Relaxed point defects in GeHf3O8 (I-42m)

Each is one defect in a periodic cell, named by the atoms that it adds and removes. Nearby atoms may have rearranged, and its site needn't be the most stable one. Unless it was free, the lattice is the bulk crystal's, which may come from another functional.

One interstitial Li atom (Ge5Hf15LiO40, charge -1), loosely relaxed in r2SCAN:
61
Lattice="7.4762 2.4921 -5.2205 -2.4921 7.4762 -5.2205 7.4762 2.4921 5.2205" pbc="T T T"
Hf 5.135 7.445 -7.949
Hf 7.476 9.983 -7.848
O 3.934 8.817 -7.027
O 5.951 5.961 -6.878
O 6.347 8.51 -6.23
O 3.478 6.384 -6.1
O 1.393 8.49 -6.118
Hf 4.944 5.026 -5.258
Hf 4.961 9.93 -5.336
Hf 9.956 10.006 -5.295
Ge 7.444 7.474 -5.232
Ge 2.456 7.475 -5.075
O 11.379 11.391 -4.389
O 3.657 3.512 -4.281
O 8.534 3.572 -4.349
O 6.305 6.457 -4.302
O 3.603 8.571 -4.307
O 8.529 8.576 -4.345
O 1.426 6.312 -4.236
O 5.983 4.026 -3.694
O 1.147 3.926 -3.586
O 8.811 5.941 -3.59
O 3.978 5.955 -3.574
O -0.972 6.09 -3.648
O 5.922 8.968 -3.598
O 10.953 8.964 -3.529
O 9.013 10.918 -3.483
Hf 5.01 2.601 -2.659
Hf 9.953 7.323 -2.677
Hf 7.378 9.949 -2.671
Hf 7.395 4.919 -2.596
Hf 4.946 7.457 -2.602
Hf 2.5 5.027 -2.546
Li 10.011 9.939 -2.23
O 8.48 8.474 -1.774
O 1.498 1.52 -1.736
O 8.528 3.492 -1.689
O 1.405 6.485 -1.661
O 3.466 8.565 -1.741
O 3.495 3.494 -1.629
O 6.464 6.449 -1.64
O 11.479 6.51 -1.644
O 6.172 3.685 -1.197
O 3.755 6.244 -1.071
O 1.046 3.903 -0.959
O 8.938 6.085 -0.958
O 13.89 6.102 -1.039
O 6.086 8.894 -1.007
O 11.061 3.942 -0.941
Hf 2.457 2.459 0.002
Ge 4.96 4.974 -0.015
Ge 9.975 4.994 0.026
Hf 7.517 7.469 -0.006
O 8.905 3.842 0.881
O 3.672 3.744 1.093
O 6.263 6.242 1.072
O 6.454 3.531 1.548
O 3.542 1.382 1.62
Hf 4.962 2.569 2.54
Hf 7.45 5.014 2.547
Ge 7.466 2.505 5.12

One interstitial Li atom (Ge12Hf36LiO96, charge +1), relaxed in r2SCAN:
145
Lattice="7.4762 7.4762 5.2205 7.4762 -7.4762 -5.2205 -4.9841 4.9841 -10.4411" pbc="T T T"
O 3.594 -1.395 -14.736
O 1.026 -0.944 -14.012
Hf 2.534 0.026 -13.053
O 3.455 -1.531 -12.126
O 1.502 1.5 -12.113
O 6.493 1.511 -12.1
O 6.046 -1.096 -11.392
O 3.887 1.052 -11.39
Ge 4.979 -0.01 -10.444
Hf -2.474 2.501 -10.448
Hf 2.484 2.478 -10.448
Hf 7.481 2.496 -10.421
Ge 4.999 4.975 -10.405
O 6.062 -3.914 -9.519
O 3.889 -1.104 -9.529
O 1.061 1.076 -9.515
O 6.06 1.078 -9.527
O -1.049 3.897 -9.513
O 3.943 3.856 -9.479
O 8.903 3.91 -9.525
O 6.118 6.029 -9.477
O 1.102 6.056 -9.479
O 6.458 -1.533 -8.799
O 3.448 1.466 -8.797
O -3.433 3.514 -8.796
O 1.528 3.468 -8.762
O -1.485 6.504 -8.781
O 8.432 1.541 -8.656
O 6.524 3.45 -8.656
O 3.501 6.473 -8.746
Hf 4.958 -2.507 -7.841
Hf 7.469 -0.103 -7.837
Hf 2.467 -0.026 -7.831
Hf -0.001 2.487 -7.843
Hf 4.875 2.487 -7.839
Hf 10.082 2.506 -7.845
Hf -2.463 5.02 -7.833
Hf 2.476 4.994 -7.803
Hf 7.486 5.1 -7.838
Hf 0.006 7.494 -7.813
Hf 4.975 7.493 -7.801
Li 7.479 2.497 -7.352
O 5.975 -3.984 -6.894
O 4.016 -0.966 -6.904
O 8.997 -0.982 -6.866
O 0.987 0.986 -6.89
O 6.013 1.035 -6.931
O -0.984 3.992 -6.895
O 3.998 4.014 -6.865
O 8.936 3.951 -6.93
O 0.982 5.983 -6.863
O 5.954 5.968 -6.864
O 3.985 8.986 -6.863
O 6.413 -6.38 -6.161
O 3.581 -3.564 -6.16
O 1.423 -1.414 -6.159
O 6.429 -1.372 -6.17
O 3.599 1.444 -6.164
O 11.354 3.544 -6.169
O 8.521 6.363 -6.164
O 6.384 8.543 -6.152
O 8.567 -3.558 -6.149
O 1.42 3.582 -6.145
O 3.567 6.401 -6.119
O 1.395 8.57 -6.103
O 8.517 1.442 -6.044
O 6.427 3.539 -6.043
Hf 5.003 -4.971 -5.228
Ge 7.49 -2.47 -5.217
Hf 0.001 0.008 -5.213
Hf 4.983 0.002 -5.225
Hf 9.953 0.022 -5.192
Ge 2.501 2.502 -5.208
Ge 12.451 2.48 -5.218
Hf -0.005 4.969 -5.226
Hf 4.996 4.967 -5.19
Hf 9.961 4.976 -5.232
Ge 2.488 7.483 -5.193
Ge 7.457 7.458 -5.211
Ge 7.471 2.488 -4.999
O 6.394 -3.545 -4.298
O 3.59 -1.414 -4.302
O 8.557 -1.391 -4.267
O 1.413 1.416 -4.292
O 11.371 1.413 -4.268
O 3.579 3.575 -4.263
O 1.377 6.428 -4.255
O 6.387 6.382 -4.263
O 3.542 8.597 -4.257
O 6.354 1.375 -4.202
O 8.585 3.602 -4.201
O 8.997 -3.977 -3.56
O 0.998 -0.989 -3.562
O 5.97 -0.996 -3.555
O -0.98 0.991 -3.55
O 3.981 0.983 -3.556
O 10.955 3.987 -3.562
O 8.97 5.971 -3.561
O 10.946 -0.96 -3.521
O 8.95 1.013 -3.508
O 0.987 4.013 -3.546
O 5.991 3.966 -3.507
O 3.996 5.972 -3.532
O 5.958 8.977 -3.548
Hf 4.985 -2.502 -2.626
Hf 9.987 -2.481 -2.599
Hf 2.487 -0.001 -2.605
Hf 7.462 -0.024 -2.575
Hf 12.475 0.007 -2.598
Hf 0.006 2.498 -2.61
Hf 4.98 2.459 -2.573
Hf 9.978 2.494 -2.575
Hf 2.503 4.977 -2.587
Hf 7.489 4.974 -2.572
Hf 4.993 7.465 -2.582
O 3.486 -1.513 -1.677
O 1.523 1.522 -1.674
O 8.476 -1.516 -1.645
O 6.503 1.5 -1.628
O 11.485 1.505 -1.646
O 3.491 3.484 -1.647
O 8.475 3.472 -1.625
O 6.497 6.485 -1.648
O 3.474 8.455 -1.647
O 1.098 -1.064 -0.946
O 6.086 -1.075 -0.933
O 11.067 -1.093 -0.887
O 3.926 1.087 -0.931
O 8.906 1.074 -0.889
O 6.083 3.902 -0.897
O 3.908 6.076 -0.912
O 6.056 8.876 -0.931
Ge 0.016 0.013 -0.005
Ge 5.009 0.008 0.006
Hf 2.503 2.506 0.002
Hf 7.49 2.486 0.032
Ge 4.994 4.993 0.013
Ge 9.969 4.978 0.009
O 3.915 3.917 0.954
O 8.903 3.898 0.96
O 6.072 6.073 0.953
O 6.513 3.472 1.707
O 11.474 3.464 1.669
Hf 7.479 5.003 2.624
O 5.971 5.973 3.559

One interstitial Li atom (Ge12Hf36LiO96, atomic moments summing to 0.9 μB), relaxed in r2SCAN:
145
Lattice="7.4762 7.4762 5.2205 7.4762 -7.4762 -5.2205 -4.9841 4.9841 -10.4411" pbc="T T T"
O 3.582 -1.366 -14.742
O 1.023 -0.94 -14.018
Hf 2.525 0.031 -13.049
O 3.46 -1.522 -12.127
O 1.496 1.51 -12.112
O 6.449 1.519 -12.113
O 6.048 -1.087 -11.379
O 3.874 1.059 -11.388
Hf 7.48 2.5 -10.457
Ge 4.965 -0.006 -10.443
Hf -2.462 2.51 -10.419
Hf 2.481 2.488 -10.441
Ge 4.989 4.984 -10.425
O 6.047 -3.92 -9.502
O 3.862 -1.094 -9.535
O 1.089 1.065 -9.518
O 6.052 1.087 -9.535
O -1.039 3.918 -9.5
O 3.944 3.865 -9.494
O 8.904 3.918 -9.537
O 6.106 6.031 -9.491
O 1.099 6.068 -9.479
O 6.397 -1.533 -8.791
O -1.457 1.511 -8.761
O 3.453 1.465 -8.799
O 1.546 3.475 -8.752
O -3.426 3.58 -8.794
O -1.485 6.53 -8.772
O 3.499 6.477 -8.797
O 8.451 1.527 -8.678
O 6.535 3.445 -8.67
Hf 7.479 -0.122 -7.858
Hf 4.903 2.462 -7.855
Hf 10.114 2.501 -7.876
Hf 7.507 5.084 -7.862
Hf 4.937 -2.517 -7.828
Hf 2.46 -0.024 -7.839
Hf 0.025 2.514 -7.822
Hf -2.444 5.044 -7.821
Hf 2.509 5.018 -7.792
Hf 0.018 7.511 -7.793
Hf 4.957 7.462 -7.789
Li 7.518 2.499 -7.378
O 5.955 -3.988 -6.882
O 3.993 -0.981 -6.898
O 0.983 0.984 -6.888
O 6.002 1.006 -6.937
O 8.939 3.941 -6.942
O -0.987 3.999 -6.881
O 3.995 3.951 -6.879
O 0.992 5.986 -6.853
O 6.009 5.964 -6.876
O 3.983 8.971 -6.852
O 8.987 -0.988 -6.849
O 6.408 -6.366 -6.158
O 6.41 -1.39 -6.167
O 3.582 1.409 -6.162
O 11.354 3.548 -6.169
O 3.642 6.306 -6.235
O 8.547 6.376 -6.167
O 1.334 8.633 -6.174
O 8.545 -3.566 -6.145
O 8.502 1.427 -6.055
O 6.418 3.513 -6.065
O 1.406 3.569 -6.136
O 6.395 8.554 -6.144
Hf 4.986 -4.968 -5.222
Ge 7.475 -2.476 -5.212
Hf 4.974 -0.007 -5.229
Hf 9.942 0.023 -5.199
Ge 2.495 2.484 -5.212
Ge 12.445 2.481 -5.216
Hf -0.011 4.965 -5.192
Hf 4.989 4.961 -5.237
Hf 9.956 4.975 -5.239
Ge 2.496 7.477 -5.196
Ge 7.468 7.462 -5.214
Ge 7.461 2.476 -5.013
O 6.379 -3.548 -4.29
O 3.57 -1.416 -4.3
O 8.54 -1.392 -4.266
O 1.415 1.388 -4.293
O 11.358 1.419 -4.267
O 3.577 3.568 -4.281
O 6.387 6.378 -4.282
O 6.35 1.363 -4.207
O 8.574 3.596 -4.22
O 1.282 6.347 -4.195
O 3.635 8.695 -4.196
O 8.983 -3.968 -3.56
O -0.99 0.99 -3.553
O 3.975 0.979 -3.553
O 10.935 3.989 -3.56
O 3.978 5.991 -3.573
O 8.96 5.964 -3.559
O 5.952 -1.001 -3.55
O 10.935 -0.958 -3.543
O 8.94 1.01 -3.517
O 0.982 3.96 -3.538
O 5.978 3.965 -3.524
Hf 4.966 -2.51 -2.617
Hf 9.965 -2.47 -2.613
Hf 2.472 -0.009 -2.612
Hf 7.443 -0.018 -2.581
Hf 12.454 0.017 -2.613
Hf -0.012 2.484 -2.591
Hf 4.958 2.473 -2.583
Hf 9.957 2.495 -2.58
Hf 2.481 4.998 -2.619
Hf 7.461 4.985 -2.588
Hf 4.977 7.494 -2.617
O 3.483 -1.502 -1.675
O 8.462 -1.507 -1.65
O 1.513 1.511 -1.672
O 11.472 1.514 -1.653
O 3.463 3.49 -1.671
O 6.481 6.499 -1.67
O 6.483 1.505 -1.637
O 8.453 3.481 -1.639
O 3.468 8.456 -1.634
O 1.097 -1.067 -0.94
O 6.08 -1.068 -0.927
O 11.058 -1.078 -0.912
O 3.917 1.101 -0.925
O 8.896 1.081 -0.913
O 6.059 3.91 -0.919
O 11.033 3.908 -0.931
O 3.894 6.079 -0.942
O 8.878 6.061 -0.936
O 6.05 8.881 -0.927
Ge 0.021 0.025 -0.011
Ge 5.006 0.024 0.006
Hf 2.496 2.516 -0.002
Hf 7.472 2.496 0.014
Ge 4.973 5.004 -0.008
Ge 9.947 4.98 0.013
Hf 7.462 7.477 0.004
O 3.897 3.931 0.934
O 6.053 6.077 0.932
O 8.882 3.901 0.959
O 6.501 3.476 1.679
O 11.46 3.456 1.679
O 8.451 6.478 1.668
Hf 7.464 4.982 2.642
O 5.965 6.014 3.542
